Relaxed point defects in Tb6NiBr10 (P-1)

Each is one defect in a periodic cell, named by the atoms that it adds and removes. Nearby atoms may have rearranged, and its site needn't be the most stable one. Unless it was free, the lattice is the bulk crystal's, which may come from another functional.

One interstitial Br atom (Br31Ni3Tb18, charge +1), loosely relaxed in r2SCAN+rVV10:
52
Lattice="-3.5967 5.3578 8.2755 -6.0672 3.3178 -8.2791 -11.9218 -8.6081 0.0578" pbc="T T T"
Tb -16.019 -4.621 -6.929
Br -13.247 -0.568 -6.817
Tb -7.145 2.1 -6.239
Br -11.952 -3.953 -4.618
Br -4.897 2.573 -4.504
Br -12.09 2.485 -4.418
Br -8.443 0.837 -3.852
Br -19.133 -1.084 -2.975
Br -11.928 -0.998 -2.848
Br -15.461 -3.11 -2.42
Br -8.376 -3.05 -2.423
Br -10.927 5.5 -2.325
Tb -6.178 1.192 -2.094
Tb -13.387 1.288 -2.013
Tb -16.545 -0.761 -1.609
Br -7.41 3.748 -1.576
Tb -9.275 -0.586 -1.494
Br -12.335 -4.849 -1.361
Br -14.336 3.892 -1.363
Tb -6.202 -2.267 -0.85
Br -3.668 1.857 -0.766
Tb -8.708 6.368 -0.831
Tb -13.416 -2.258 -0.679
Br -10.802 1.845 -0.689
Ni -0.107 -0.023 -0.056
Ni -7.215 -0.014 -0.007
Ni -14.382 0.09 0.097
Br -18.018 -2.12 0.635
Br -10.807 -1.949 0.714
Br -16.717 0.815 0.721
Br -3.677 -1.93 0.764
Tb -8.225 2.28 0.792
Tb -13.114 -6.387 0.878
Tb -14.843 2.752 1.242
Br -14.491 -3.765 1.525
Tb -5.138 0.578 1.471
Br -9.456 4.905 1.526
Tb -12.181 0.498 1.595
Tb -8.222 -1.224 2.049
Tb -15.431 -1.144 2.279
Br -6.026 3.08 2.327
Br -12.448 3.224 2.341
Br -10.925 -5.543 2.442
Br -2.615 1.067 3.035
Br -9.638 1.054 3.06
Br -12.989 -1.16 3.752
Br -16.937 -2.398 4.428
Br -9.537 -2.463 4.514
Br -8.313 4.216 5.225
Tb -14.661 -2.064 6.174
Tb -5.78 4.686 6.785
Br -12.635 -0.768 7.418

One interstitial Br atom (Br31Ni3Tb18, charge -1), loosely relaxed in r2SCAN+rVV10:
52
Lattice="-3.5967 5.3578 8.2755 -6.0672 3.3178 -8.2791 -11.9218 -8.6081 0.0578" pbc="T T T"
Br -9.632 1.473 -7.481
Tb -15.913 -4.674 -6.773
Br -13.146 -0.443 -6.76
Tb -7.072 2.161 -6.216
Br -13.304 -4.243 -5.327
Br -12.049 2.521 -4.408
Br -4.85 2.574 -4.418
Br -8.28 0.751 -3.858
Br -14.574 -1.389 -3.576
Br -19.091 -1.095 -2.992
Br -11.47 -1.113 -2.899
Br -8.258 -3.133 -2.262
Br -10.842 5.538 -2.328
Tb -13.433 1.05 -2.216
Tb -6.097 1.203 -2.025
Tb -16.468 -0.609 -1.609
Br -7.453 3.761 -1.606
Br -11.968 -4.815 -1.505
Br -16.035 -3.464 -1.44
Tb -9.146 -0.589 -1.423
Br -14.236 3.873 -1.379
Tb -13.468 -2.288 -0.99
Br -10.779 1.851 -0.785
Tb -8.634 6.393 -0.799
Tb -6.082 -2.274 -0.722
Br -3.556 1.814 -0.712
Br -18.009 1.904 -0.714
Ni -14.414 -0.003 -0.054
Ni -7.122 0.027 0.061
Br -10.77 -1.859 0.718
Tb -15.408 2.272 0.715
Tb -12.953 -6.33 0.78
Br -18.086 -1.763 0.79
Tb -8.209 2.314 0.76
Tb -12.33 0.572 1.382
Tb -5.106 0.636 1.54
Br -9.572 4.888 1.49
Br -14.038 -3.706 1.593
Tb -15.448 -1.212 1.964
Tb -8.265 -1.13 2.118
Br -10.738 -5.446 2.22
Br -5.975 3.214 2.236
Br -13.207 3.083 2.289
Br -9.752 1.283 2.906
Br -2.5 1.166 2.981
Br -13.317 -0.665 3.835
Br -16.73 -2.471 4.453
Br -9.879 -1.702 4.658
Br -8.236 4.231 5.292
Tb -14.49 -2.084 6.212
Tb -5.661 4.735 6.779
Ni -15.517 -3.254 8.299

Tb in place of one Ni atom (Br30Ni2Tb19, charge +1, atomic moments summing to 1.7 μB), loosely relaxed in r2SCAN+rVV10:
51
Lattice="-3.5967 5.3578 8.2755 -6.0672 3.3178 -8.2791 -11.9218 -8.6081 0.0578" pbc="T T T"
Br -9.531 1.46 -7.473
Br -13.271 -0.532 -6.725
Tb -6.963 2.147 -6.103
Br -13.294 -4.156 -5.213
Tb -16.124 -3.847 -5.205
Br -12.061 2.475 -4.442
Br -4.674 2.162 -4.332
Br -8.293 0.718 -3.866
Br -11.887 -1.118 -3.007
Br -19.204 -1.046 -2.831
Br -15.76 -3.084 -2.394
Br -8.32 -3.191 -2.278
Tb -13.361 1.214 -2.103
Tb -6.061 1.01 -2.026
Br -7.185 3.654 -1.603
Br -12.057 -4.715 -1.496
Tb -9.231 -0.66 -1.518
Tb -16.575 -0.447 -1.476
Tb -8.755 5.94 -0.951
Tb -13.421 -2.194 -0.811
Br -10.759 1.858 -0.806
Tb -6.112 -2.345 -0.717
Br -3.5 1.801 -0.708
Ni -7.172 -0.064 0.022
Ni -14.465 0.056 -0.037
Tb -20.376 0.166 0.26
Br -18.134 -1.869 0.635
Br -10.846 -1.784 0.662
Tb -15.468 2.348 0.733
Tb -8.2 2.232 0.776
Tb -12.931 -6.246 0.875
Br -14.599 -3.797 1.305
Tb -12.344 0.678 1.411
Tb -5.083 0.562 1.51
Br -9.634 4.748 1.477
Tb -15.537 -1.169 1.985
Tb -8.262 -1.183 2.064
Br -13.283 3.144 2.312
Br -6.002 3.108 2.262
Br -11.17 -4.767 2.49
Br -9.772 1.136 2.947
Br -2.505 1.132 3.005
Br -13.177 -0.859 3.657
Br -16.773 -2.502 4.417
Br -9.575 -2.346 4.481
Br -8.086 4.111 5.42
Tb -14.549 -1.83 5.948
Br -4.913 2.185 5.871
Br -8.34 0.517 6.79
Tb -5.437 4.781 6.937
Br -12.041 -1.347 7.534

Tb in place of one Ni atom (Br30Ni2Tb19, charge +3), loosely relaxed in r2SCAN+rVV10:
51
Lattice="-3.5967 5.3578 8.2755 -6.0672 3.3178 -8.2791 -11.9218 -8.6081 0.0578" pbc="T T T"
Tb -7.063 2.06 -6.205
Br -14.05 -4.245 -5.931
Br -8.552 4.342 -5.211
Tb -16.55 -3.807 -4.691
Br -4.714 2.032 -4.58
Br -11.912 2.399 -4.484
Br -15.328 0.687 -3.973
Br -8.276 0.777 -3.846
Br -11.803 -1.164 -2.938
Br -8.29 -3.125 -2.409
Br -15.325 -3.257 -2.234
Br -11.125 5.367 -2.221
Tb -5.985 0.995 -2.088
Tb -13.233 1.227 -2.104
Tb -16.397 -0.572 -1.675
Br -6.974 3.676 -1.626
Tb -9.174 -0.627 -1.514
Br -11.544 -4.455 -0.791
Tb -6.059 -2.367 -0.821
Tb -8.862 5.559 -0.777
Br -3.364 1.757 -0.721
Br -10.681 1.9 -0.741
Tb -13.23 -2.115 -0.627
Ni -14.451 0.082 -0.07
Ni -7.056 -0.059 -0.022
Br -18.095 -1.976 0.27
Tb -20.174 0.173 0.362
Br -3.399 -1.855 0.632
Tb -15.54 2.355 0.571
Br -10.751 -1.599 0.811
Tb -8.073 2.19 0.82
Tb -12.889 -6.316 1.001
Br -7.275 -3.873 1.344
Br -14.632 -3.798 1.298
Tb -4.978 0.551 1.496
Tb -12.386 0.816 1.491
Br -9.689 4.619 1.651
Tb -15.614 -1.171 1.873
Tb -8.109 -1.182 2.047
Br -5.878 3.1 2.288
Br -13.473 3.243 2.261
Br -9.686 1.097 2.954
Br -11.818 -4.802 3.286
Br -13.156 -1.071 3.501
Br -16.885 -1.906 4.509
Br -7.932 4.157 5.392
Br -14.34 -4.112 5.78
Tb -14.584 -1.173 5.897
Br -8.464 0.451 6.585
Tb -5.27 4.82 6.781
Br -11.979 -1.563 7.065

Tb in place of one Ni atom (Br30Ni2Tb19, charge -1), loosely relaxed in r2SCAN+rVV10:
51
Lattice="-3.5967 5.3578 8.2755 -6.0672 3.3178 -8.2791 -11.9218 -8.6081 0.0578" pbc="T T T"
Br -13.214 -0.459 -6.73
Tb -15.603 -4.284 -6.64
Tb -7.483 2.126 -6.016
Br -13.135 -4.063 -5.071
Br -4.931 2.452 -4.602
Br -12.063 2.492 -4.435
Br -8.535 0.81 -3.722
Br -11.885 -1.132 -2.914
Br -8.425 -3.121 -2.276
Br -15.654 -3.036 -2.272
Tb -6.105 1.103 -2.095
Tb -13.368 1.187 -2.006
Br -7.09 3.738 -1.583
Br -12.041 -4.858 -1.386
Tb -9.31 -0.615 -1.404
Tb -16.555 -0.509 -1.382
Tb -8.68 6.133 -1.443
Tb -6.193 -2.3 -0.771
Tb -13.432 -2.281 -0.716
Br -3.563 1.849 -0.735
Br -10.8 1.9 -0.705
Ni -7.201 -0.001 0.005
Ni -14.425 0.034 0.062
Tb -9.175 8.062 0.479
Tb -8.211 2.313 0.739
Br -3.721 -1.918 0.759
Br -10.835 -1.84 0.809
Br -18.089 -1.707 0.841
Tb -15.393 2.34 0.837
Tb -12.869 -6.432 0.924
Br -9.459 5.022 1.233
Br -14.366 -3.782 1.544
Tb -12.345 0.614 1.541
Tb -5.119 0.627 1.467
Tb -15.474 -1.153 2.148
Tb -8.249 -1.13 2.099
Br -5.995 3.198 2.189
Br -10.701 -5.221 2.324
Br -13.129 3.207 2.301
Br -9.719 1.223 2.979
Br -2.627 1.246 3.09
Br -13.239 -0.709 3.923
Br -9.529 -2.423 4.504
Br -16.685 -2.47 4.563
Br -12.896 -4.313 5.081
Br -8.256 4.163 5.289
Br -5.04 2.214 5.734
Tb -14.409 -2.128 6.363
Br -8.346 0.526 6.812
Tb -5.63 4.723 6.906
Br -11.815 -1.203 7.523

Tb in place of one Ni atom (Br30Ni2Tb19, charge +2, atomic moments summing to 0.7 μB), relaxed in r2SCAN+rVV10:
51
Lattice="-3.5967 5.3578 8.2755 -6.0672 3.3178 -8.2791 -11.9218 -8.6081 0.0578" pbc="T T T"
Tb -15.969 -4.766 -6.949
Br -13.203 -0.49 -6.815
Tb -7.055 2.176 -6.338
Br -13.452 -4.263 -5.365
Br -4.72 2.394 -4.498
Br -12.082 2.532 -4.481
Tb -17.927 -3.676 -4.1
Br -8.325 0.844 -3.961
Br -11.888 -1.132 -3.035
Br -15.671 -3.13 -2.408
Br -10.82 5.535 -2.35
Br -8.399 -3.136 -2.347
Tb -6.113 1.074 -2.137
Tb -13.35 1.203 -2.094
Br -7.225 3.852 -1.704
Tb -9.278 -0.598 -1.59
Br -12.017 -4.881 -1.533
Tb -16.492 -0.501 -1.473
Tb -13.335 -2.251 -0.797
Tb -6.177 -2.331 -0.84
Br -3.555 1.841 -0.812
Br -10.785 1.88 -0.776
Tb -8.667 6.415 -0.824
Ni -7.195 -0.013 -0.074
Ni -14.41 -0.003 -0.016
Tb -12.928 -6.449 0.716
Br -18.038 -1.889 0.672
Br -10.805 -1.866 0.671
Br -3.565 -1.881 0.704
Tb -8.233 2.255 0.733
Tb -15.432 2.298 0.799
Br -14.303 -3.863 1.415
Tb -5.128 0.576 1.414
Br -9.552 4.891 1.423
Tb -12.321 0.604 1.483
Tb -15.461 -1.215 2.041
Tb -8.247 -1.179 2.009
Br -5.976 3.145 2.137
Br -10.646 -5.396 2.21
Br -13.21 3.128 2.281
Br -9.727 1.145 2.933
Br -2.544 1.18 3.015
Br -13.243 -0.84 3.842
Br -16.705 -2.56 4.434
Br -9.527 -2.508 4.403
Br -12.998 -4.474 5.161
Br -8.168 4.151 5.258
Tb -14.515 -2.1 6.212
Br -8.407 0.48 6.775
Tb -5.652 4.722 6.768
Br -11.964 -1.368 7.479

Tb in place of one Br atom (Br29Ni3Tb19, charge +2), loosely relaxed in r2SCAN+rVV10:
51
Lattice="-3.5967 5.3578 8.2755 -6.0672 3.3178 -8.2791 -11.9218 -8.6081 0.0578" pbc="T T T"
Tb -15.876 -4.802 -6.759
Br -13.229 -0.464 -6.764
Tb -7.136 2.086 -6.217
Br -13.3 -4.141 -5.246
Br -12.167 2.559 -4.45
Br -4.912 2.565 -4.438
Br -8.452 0.828 -3.86
Br -11.885 -1.079 -3.057
Br -10.783 5.56 -2.386
Br -8.467 -3.115 -2.261
Br -15.563 -3.125 -2.169
Tb -6.206 1.177 -2.111
Tb -13.268 1.261 -2.065
Br -7.213 3.854 -1.502
Tb -16.409 -0.591 -1.361
Tb -9.351 -0.586 -1.441
Br -11.85 -4.758 -1.309
Tb -6.223 -2.292 -0.814
Tb -13.257 -2.178 -0.819
Br -3.606 1.838 -0.787
Br -10.748 2.01 -0.823
Tb -8.631 6.351 -0.793
Br -17.939 1.887 -0.651
Ni -7.243 0.02 -0.036
Ni -14.31 0.058 0.036
Ni -9.645 8.638 -0.028
Br -3.616 -1.889 0.677
Tb -13.037 -6.448 0.754
Br -17.958 -1.872 0.81
Tb -8.205 2.341 0.79
Tb -15.323 2.377 0.855
Tb -12.109 0.641 1.408
Tb -5.169 0.565 1.456
Br -9.597 4.873 1.468
Br -14.276 -3.815 1.585
Tb -8.368 -1.13 1.989
Tb -15.403 -1.059 2.11
Br -10.743 -5.468 2.345
Br -13.116 3.123 2.349
Br -5.956 3.136 2.261
Tb -11.798 -2.876 2.694
Br -2.557 1.104 2.944
Br -9.689 1.25 3.032
Br -13.105 -0.648 3.953
Br -16.622 -2.445 4.458
Br -9.594 -2.406 4.493
Br -12.894 -4.287 5.211
Br -8.269 4.232 5.276
Tb -14.465 -2.028 6.308
Tb -5.677 4.714 6.72
Br -8.446 0.489 6.764

Tb in place of one Br atom (Br29Ni3Tb19, charge +4), relaxed in r2SCAN+rVV10:
51
Lattice="-3.5967 5.3578 8.2755 -6.0672 3.3178 -8.2791 -11.9218 -8.6081 0.0578" pbc="T T T"
Tb -15.881 -4.814 -6.71
Tb -7.146 2.088 -6.214
Br -16.793 -2.186 -5.863
Br -13.281 -4.147 -5.24
Br -4.964 2.501 -4.387
Br -8.411 0.793 -3.831
Br -11.952 -1.126 -3.106
Br -10.8 5.553 -2.385
Br -8.45 -3.11 -2.334
Br -15.643 -3.109 -2.215
Tb -13.264 1.256 -2.091
Tb -6.224 1.149 -2.008
Tb -9.442 -0.61 -1.6
Br -7.209 3.823 -1.473
Tb -16.419 -0.558 -1.373
Br -11.75 -4.706 -1.179
Tb -6.182 -2.387 -0.895
Tb -13.361 -2.252 -0.874
Br -10.746 1.991 -0.851
Tb -8.638 6.366 -0.818
Br -3.638 1.841 -0.728
Br -17.924 1.885 -0.621
Ni -14.297 0.047 0.03
Ni -7.26 0.014 -0.048
Ni -9.647 8.647 -0.014
Br -3.641 -1.875 0.683
Tb -13.022 -6.44 0.81
Br -17.946 -1.855 0.803
Tb -8.246 2.447 0.805
Tb -15.325 2.378 0.87
Tb -12.134 0.697 1.418
Br -7.131 -3.729 1.453
Br -9.636 4.878 1.46
Br -14.261 -3.8 1.604
Tb -5.087 0.595 1.558
Tb -8.339 -1.102 1.861
Tb -15.392 -1.072 2.138
Br -5.98 3.137 2.288
Br -13.101 3.179 2.31
Tb -11.762 -2.916 2.705
Br -2.537 1.102 3.003
Br -9.63 1.224 3.003
Br -6.122 -0.745 3.787
Br -13.055 -0.674 3.933
Br -9.525 -2.444 4.434
Br -16.641 -2.371 4.504
Br -12.891 -4.259 5.203
Br -8.306 4.251 5.282
Tb -14.451 -2.005 6.332
Br -8.446 0.462 6.741
Tb -5.674 4.71 6.716

Tb in place of one Br atom (Br29Ni3Tb19, charge -2, atomic moments summing to 1.3 μB), relaxed in r2SCAN+rVV10:
51
Lattice="-3.5967 5.3578 8.2755 -6.0672 3.3178 -8.2791 -11.9218 -8.6081 0.0578" pbc="T T T"
Tb -15.836 -4.738 -6.759
Br -13.194 -0.441 -6.742
Tb -7.115 2.184 -6.239
Br -13.263 -4.163 -5.242
Br -4.883 2.557 -4.423
Br -8.446 0.847 -3.884
Br -19.001 -1.074 -3.072
Br -11.88 -1.13 -3.123
Br -15.461 -3.118 -2.241
Br -8.518 -3.11 -2.224
Tb -6.231 1.16 -2.077
Tb -13.255 1.167 -2.017
Br -12.035 -4.851 -1.562
Br -7.268 3.834 -1.535
Tb -16.355 -0.645 -1.373
Tb -9.458 -0.568 -1.42
Tb -6.27 -2.278 -0.789
Br -3.622 1.84 -0.756
Br -10.743 2.103 -0.842
Tb -8.6 6.409 -0.768
Br -17.887 1.884 -0.665
Tb -13.106 -2.219 -0.621
Ni -7.283 0.016 -0.023
Ni -21.552 0.067 0.041
Ni -14.342 0.068 0.004
Br -3.631 -1.851 0.704
Tb -12.926 -6.269 0.781
Br -17.966 -1.85 0.791
Tb -8.284 2.311 0.755
Tb -15.257 2.311 0.89
Tb -12.065 0.452 1.39
Br -14.495 -3.867 1.537
Tb -5.217 0.568 1.464
Br -9.55 4.923 1.513
Tb -8.486 -1.156 1.986
Tb -15.284 -1.134 2.097
Br -10.613 -5.439 2.278
Br -13.007 3.112 2.299
Br -6.036 3.139 2.258
Tb -11.933 -2.876 2.626
Br -2.552 1.182 2.925
Br -9.664 1.289 3.071
Br -6.166 -0.717 3.837
Br -13.117 -0.604 4.031
Br -16.632 -2.483 4.452
Br -9.58 -2.463 4.485
Br -8.281 4.213 5.301
Br -4.731 2.278 5.929
Tb -14.403 -2.058 6.297
Br -8.403 0.508 6.81
Tb -5.638 4.793 6.782

Tb in place of one Br atom (Br29Ni3Tb19, charge -4, atomic moments summing to 1.3 μB), loosely relaxed in r2SCAN+rVV10:
51
Lattice="-3.5967 5.3578 8.2755 -6.0672 3.3178 -8.2791 -11.9218 -8.6081 0.0578" pbc="T T T"
Tb -15.889 -4.554 -6.851
Br -13.271 -0.488 -6.63
Tb -7.12 2.29 -6.179
Br -13.316 -4.107 -5.225
Br -4.92 2.66 -4.381
Br -8.49 0.841 -3.845
Br -11.925 -1.057 -3.121
Br -18.998 -1.074 -2.923
Br -8.526 -3.109 -2.407
Br -15.471 -3.001 -2.217
Tb -13.309 1.236 -2.005
Tb -6.315 1.158 -2.044
Br -12.107 -4.751 -1.671
Br -7.32 3.844 -1.455
Tb -16.453 -0.52 -1.312
Tb -9.607 -0.63 -1.221
Br -10.818 2.168 -0.828
Tb -13.128 -2.16 -0.67
Tb -6.358 -2.24 -0.715
Br -3.679 1.901 -0.736
Tb -8.586 6.508 -0.733
Tb -9.74 -4.185 0.03
Ni -7.302 0.049 0.03
Ni -0.034 0.018 -0.003
Ni -14.316 0.089 0.092
Br -3.649 -1.795 0.745
Tb -12.882 -6.236 0.757
Tb -8.372 2.276 0.788
Br -17.967 -1.835 0.893
Tb -15.326 2.334 0.864
Tb -12.112 0.589 1.427
Br -14.315 -3.716 1.526
Tb -5.258 0.594 1.486
Br -9.557 4.985 1.557
Tb -8.598 -1.154 1.958
Tb -15.368 -1.076 2.127
Br -6.119 3.147 2.314
Br -13.062 3.194 2.282
Br -10.752 -5.309 2.508
Br -2.581 1.27 2.954
Br -9.735 1.296 3.164
Br -6.195 -0.723 3.846
Br -13.092 -0.769 3.869
Br -16.621 -2.461 4.468
Br -9.535 -2.455 4.544
Br -8.344 4.242 5.344
Br -4.753 2.331 5.991
Tb -14.365 -1.967 6.367
Br -8.425 0.582 6.843
Tb -5.666 4.867 6.808
Br -11.756 -1.225 7.524

Tb in place of one Br atom (Br29Ni3Tb19, charge +3, atomic moments summing to 0.7 μB), loosely relaxed in r2SCAN+rVV10:
51
Lattice="-3.5967 5.3578 8.2755 -6.0672 3.3178 -8.2791 -11.9218 -8.6081 0.0578" pbc="T T T"
Br -13.208 -0.441 -6.782
Tb -15.874 -4.813 -6.745
Tb -7.135 2.093 -6.22
Br -13.299 -4.139 -5.244
Br -12.167 2.563 -4.452
Br -4.938 2.555 -4.416
Br -8.44 0.822 -3.854
Br -11.917 -1.093 -3.069
Br -10.778 5.554 -2.384
Br -8.475 -3.116 -2.267
Br -15.597 -3.111 -2.192
Tb -6.222 1.169 -2.079
Tb -13.262 1.264 -2.059
Tb -9.383 -0.584 -1.52
Br -7.207 3.837 -1.477
Tb -16.419 -0.578 -1.357
Br -11.868 -4.755 -1.322
Tb -6.206 -2.34 -0.848
Tb -13.304 -2.205 -0.835
Br -3.634 1.828 -0.768
Br -10.741 2.005 -0.823
Tb -8.629 6.355 -0.793
Br -17.936 1.89 -0.643
Ni -7.247 0.015 -0.038
Ni -14.305 0.054 0.04
Ni -9.643 8.639 -0.028
Br -3.624 -1.884 0.677
Tb -13.033 -6.444 0.752
Br -17.953 -1.874 0.811
Tb -8.224 2.384 0.807
Tb -15.326 2.374 0.863
Tb -12.119 0.667 1.418
Tb -5.132 0.569 1.509
Br -9.611 4.875 1.472
Br -14.262 -3.809 1.588
Tb -8.34 -1.12 1.954
Tb -15.408 -1.06 2.124
Br -10.716 -5.457 2.309
Br -13.115 3.138 2.348
Br -5.962 3.13 2.266
Tb -11.79 -2.897 2.729
Br -2.538 1.111 2.961
Br -9.659 1.238 3.029
Br -13.093 -0.646 3.952
Br -16.618 -2.447 4.459
Br -9.566 -2.405 4.482
Br -12.885 -4.285 5.197
Br -8.291 4.241 5.284
Tb -14.461 -2.022 6.31
Tb -5.672 4.709 6.712
Br -8.436 0.482 6.764

Tb in place of one Br atom (Br29Ni3Tb19, charge +1, atomic moments summing to 0.7 μB), loosely relaxed in r2SCAN+rVV10:
51
Lattice="-3.5967 5.3578 8.2755 -6.0672 3.3178 -8.2791 -11.9218 -8.6081 0.0578" pbc="T T T"
Tb -15.869 -4.79 -6.756
Br -13.218 -0.457 -6.763
Tb -7.132 2.103 -6.223
Br -13.293 -4.155 -5.258
Br -4.909 2.561 -4.433
Br -8.456 0.838 -3.865
Br -11.9 -1.089 -3.071
Br -10.776 5.563 -2.374
Br -15.49 -3.104 -2.198
Br -8.486 -3.11 -2.245
Tb -6.218 1.165 -2.105
Tb -13.272 1.25 -2.042
Br -7.217 3.846 -1.508
Br -11.931 -4.782 -1.374
Tb -16.394 -0.603 -1.364
Tb -9.384 -0.577 -1.432
Tb -6.233 -2.289 -0.815
Br -3.61 1.834 -0.788
Br -10.745 2.037 -0.82
Tb -8.619 6.352 -0.776
Tb -13.2 -2.148 -0.711
Br -17.943 1.889 -0.654
Ni -7.253 0.013 -0.032
Ni -14.331 0.085 0.014
Ni -9.638 8.637 -0.022
Br -3.616 -1.88 0.677
Tb -13.017 -6.43 0.756
Br -17.961 -1.861 0.808
Tb -8.224 2.325 0.778
Tb -15.305 2.369 0.859
Tb -12.119 0.564 1.392
Tb -5.178 0.564 1.452
Br -9.582 4.876 1.492
Br -14.331 -3.86 1.577
Tb -8.386 -1.145 1.988
Tb -15.346 -1.073 2.084
Br -10.716 -5.435 2.283
Br -13.065 3.116 2.314
Br -5.977 3.134 2.257
Tb -11.862 -2.868 2.724
Br -2.556 1.116 2.943
Br -9.692 1.245 3.033
Br -6.113 -0.751 3.83
Br -13.106 -0.615 4.007
Br -16.607 -2.46 4.446
Br -9.6 -2.401 4.492
Br -12.917 -4.324 5.209
Br -8.265 4.233 5.278
Tb -14.455 -2.034 6.311
Tb -5.66 4.731 6.732
Br -8.424 0.514 6.773

Tb in place of one Br atom (Br29Ni3Tb19, charge -1, atomic moments summing to 2 μB), relaxed in r2SCAN+rVV10:
51
Lattice="-3.5967 5.3578 8.2755 -6.0672 3.3178 -8.2791 -11.9218 -8.6081 0.0578" pbc="T T T"
Tb -15.856 -4.744 -6.762
Br -13.188 -0.449 -6.751
Tb -7.122 2.169 -6.23
Br -13.285 -4.163 -5.248
Br -4.892 2.558 -4.426
Br -8.45 0.856 -3.878
Br -18.98 -1.056 -3.062
Br -11.878 -1.122 -3.124
Br -15.464 -3.115 -2.232
Br -8.524 -3.122 -2.211
Tb -6.233 1.157 -2.079
Tb -13.248 1.175 -2.011
Br -12.042 -4.862 -1.553
Br -7.242 3.844 -1.519
Tb -16.348 -0.637 -1.369
Tb -9.441 -0.572 -1.424
Tb -6.268 -2.281 -0.797
Br -3.619 1.842 -0.757
Br -10.736 2.097 -0.837
Tb -8.612 6.393 -0.781
Tb -13.113 -2.217 -0.661
Br -17.899 1.872 -0.673
Ni -14.321 0.048 0.036
Ni -7.277 0.016 -0.017
Ni -21.555 0.066 0.037
Br -3.627 -1.864 0.704
Tb -12.949 -6.307 0.773
Br -17.967 -1.848 0.799
Tb -8.264 2.32 0.763
Tb -15.259 2.322 0.881
Tb -12.056 0.497 1.397
Tb -5.206 0.562 1.469
Br -9.561 4.922 1.504
Br -14.474 -3.846 1.562
Tb -8.462 -1.156 1.992
Tb -15.326 -1.109 2.115
Br -10.624 -5.424 2.255
Br -13.024 3.117 2.312
Br -6.016 3.133 2.264
Tb -11.908 -2.839 2.606
Br -2.551 1.173 2.93
Br -9.654 1.288 3.069
Br -6.154 -0.732 3.841
Br -13.136 -0.593 4.013
Br -16.643 -2.485 4.459
Br -9.579 -2.467 4.485
Br -8.273 4.219 5.302
Br -4.733 2.267 5.921
Tb -14.415 -2.063 6.282
Br -8.414 0.498 6.797
Tb -5.652 4.772 6.774

Tb in place of one Br atom (Br29Ni3Tb19, charge -3, atomic moments summing to 1.9 μB), relaxed in r2SCAN+rVV10:
51
Lattice="-3.5967 5.3578 8.2755 -6.0672 3.3178 -8.2791 -11.9218 -8.6081 0.0578" pbc="T T T"
Tb -15.924 -4.556 -6.83
Br -13.283 -0.505 -6.653
Tb -7.133 2.269 -6.175
Br -13.312 -4.129 -5.261
Br -4.926 2.655 -4.389
Br -8.481 0.83 -3.832
Br -11.929 -1.039 -3.106
Br -19.001 -1.053 -2.903
Br -8.508 -3.106 -2.394
Br -15.467 -3.025 -2.224
Tb -6.302 1.176 -2.044
Tb -13.323 1.253 -2.024
Br -12.124 -4.746 -1.684
Br -7.308 3.855 -1.455
Tb -16.422 -0.543 -1.339
Tb -9.586 -0.616 -1.233
Br -10.828 2.153 -0.828
Tb -13.142 -2.158 -0.67
Tb -6.331 -2.227 -0.707
Br -3.671 1.9 -0.736
Tb -8.599 6.487 -0.73
Tb -9.767 -4.157 0.027
Ni -0.038 0.012 0.003
Ni -7.301 0.055 0.023
Ni -14.31 0.087 0.085
Tb -12.897 -6.247 0.756
Br -3.657 -1.799 0.755
Tb -8.363 2.294 0.789
Br -17.957 -1.796 0.882
Tb -15.292 2.339 0.869
Tb -12.104 0.585 1.443
Br -14.331 -3.733 1.512
Tb -5.252 0.609 1.491
Br -9.563 4.976 1.559
Tb -8.585 -1.142 1.961
Tb -15.349 -1.095 2.132
Br -13.042 3.194 2.286
Br -6.115 3.159 2.311
Br -10.765 -5.302 2.513
Br -2.579 1.258 2.954
Br -9.728 1.297 3.162
Br -6.194 -0.722 3.839
Br -13.097 -0.77 3.881
Br -16.624 -2.458 4.473
Br -9.547 -2.445 4.536
Br -8.342 4.25 5.347
Br -4.756 2.322 5.992
Tb -14.389 -1.978 6.373
Br -8.425 0.586 6.844
Tb -5.678 4.851 6.806
Br -11.757 -1.237 7.549

Ni in place of one Tb atom (Br30Ni4Tb17, charge +1), loosely relaxed in r2SCAN+rVV10:
51
Lattice="-3.5967 5.3578 8.2755 -6.0672 3.3178 -8.2791 -11.9218 -8.6081 0.0578" pbc="T T T"
Br -13.188 -0.425 -6.765
Ni -16.958 -4.71 -6.538
Tb -7.063 2.213 -6.069
Br -16.782 -2.407 -5.771
Br -13.202 -4.204 -5.248
Br -12.074 2.559 -4.387
Br -4.866 2.593 -4.364
Br -15.492 0.749 -3.824
Br -8.379 0.86 -3.803
Br -19.117 -1.095 -2.911
Br -11.807 -1.069 -2.934
Br -15.486 -3.087 -2.285
Br -8.38 -3.053 -2.289
Br -10.769 5.554 -2.255
Tb -13.327 1.222 -1.986
Tb -6.133 1.291 -2.049
Tb -16.499 -0.598 -1.474
Br -11.87 -4.871 -1.361
Tb -9.246 -0.541 -1.417
Br -7.329 3.89 -1.441
Tb -13.303 -2.273 -0.78
Tb -6.16 -2.26 -0.776
Br -10.771 1.937 -0.672
Br -3.514 1.86 -0.743
Tb -8.61 6.496 -0.668
Ni -14.363 0.032 0.019
Ni -7.178 0.06 0.039
Br -17.935 -1.883 0.703
Br -3.557 -1.825 0.708
Br -10.784 -1.823 0.797
Tb -15.506 2.341 0.849
Tb -12.837 -6.349 0.909
Tb -8.203 2.36 0.858
Br -14.219 -3.769 1.513
Tb -5.113 0.633 1.493
Br -9.649 4.967 1.521
Tb -12.28 0.683 1.551
Tb -15.49 -1.123 2.024
Tb -8.231 -1.14 2.12
Br -13.228 3.185 2.312
Br -5.966 3.166 2.341
Br -9.718 1.192 3.046
Br -2.558 1.171 2.978
Br -13.247 -0.773 3.817
Br -16.542 -2.476 4.478
Br -8.338 4.273 5.238
Tb -14.314 -2.026 6.274
Tb -5.742 4.72 6.619
Br -8.353 0.521 6.843
Br -11.785 -1.366 7.388
Ni -3.668 5.334 8.127
